Relaxed point defects in AsAu7Al16 (Fm-3m)

Each is one defect in a periodic cell, named by the atoms that it adds and removes. Nearby atoms may have rearranged, and its site needn't be the most stable one. Unless it was free, the lattice is the bulk crystal's, which may come from another functional.

One interstitial H atom (Al32As2Au14H), relaxed in r2SCAN with the lattice free:
49
Lattice="-6.0961 0.0826 5.9501 6.096 -0.0825 5.9502 -0.1652 12.1606 -0.0001" pbc="T T T"
Al -1.67 10.581 1.533
Al 1.568 1.498 1.555
Au -0.102 3.008 2.869
Au -3.15 6.116 2.993
Au -0.095 9.091 2.977
Au 2.918 12.112 3.046
Al -1.699 4.452 4.33
Al 1.387 4.526 4.314
Al 1.417 1.513 4.428
Al -1.67 7.666 4.397
Al 1.519 7.651 4.359
Al -4.488 10.512 4.353
Al -1.629 10.666 4.419
Al -1.552 1.492 4.465
Al 4.236 1.721 4.464
Al 4.435 4.54 4.486
Al -4.66 4.607 4.522
Al -4.674 7.634 4.474
Al 1.383 10.626 4.506
H 4.815 1.147 5.943
Au -3.08 3.034 5.943
Au 2.713 3.207 5.943
Au 5.996 5.993 5.943
As -0.131 6.068 5.943
Au -3.062 9.089 5.943
Au 2.944 9.057 5.943
As -5.871 11.88 5.943
Au -0.177 12.153 5.943
Al -1.552 1.492 7.421
Al 4.236 1.721 7.423
Al 4.435 4.54 7.4
Al -4.66 4.607 7.364
Al 4.487 7.52 7.413
Al -4.674 7.634 7.412
Al 1.383 10.626 7.38
Al 1.417 1.513 7.459
Al -1.67 7.666 7.489
Al 1.519 7.651 7.527
Al -4.488 10.512 7.533
Al -1.629 10.666 7.467
Al -1.699 4.452 7.556
Al 1.387 4.526 7.572
Au 2.918 12.112 8.84
Au -3.15 6.116 8.893
Au -0.095 9.091 8.909
Au -0.102 3.008 9.017
Al 1.568 1.498 10.331
Al -1.609 7.603 10.423
Al -1.671 10.581 10.353
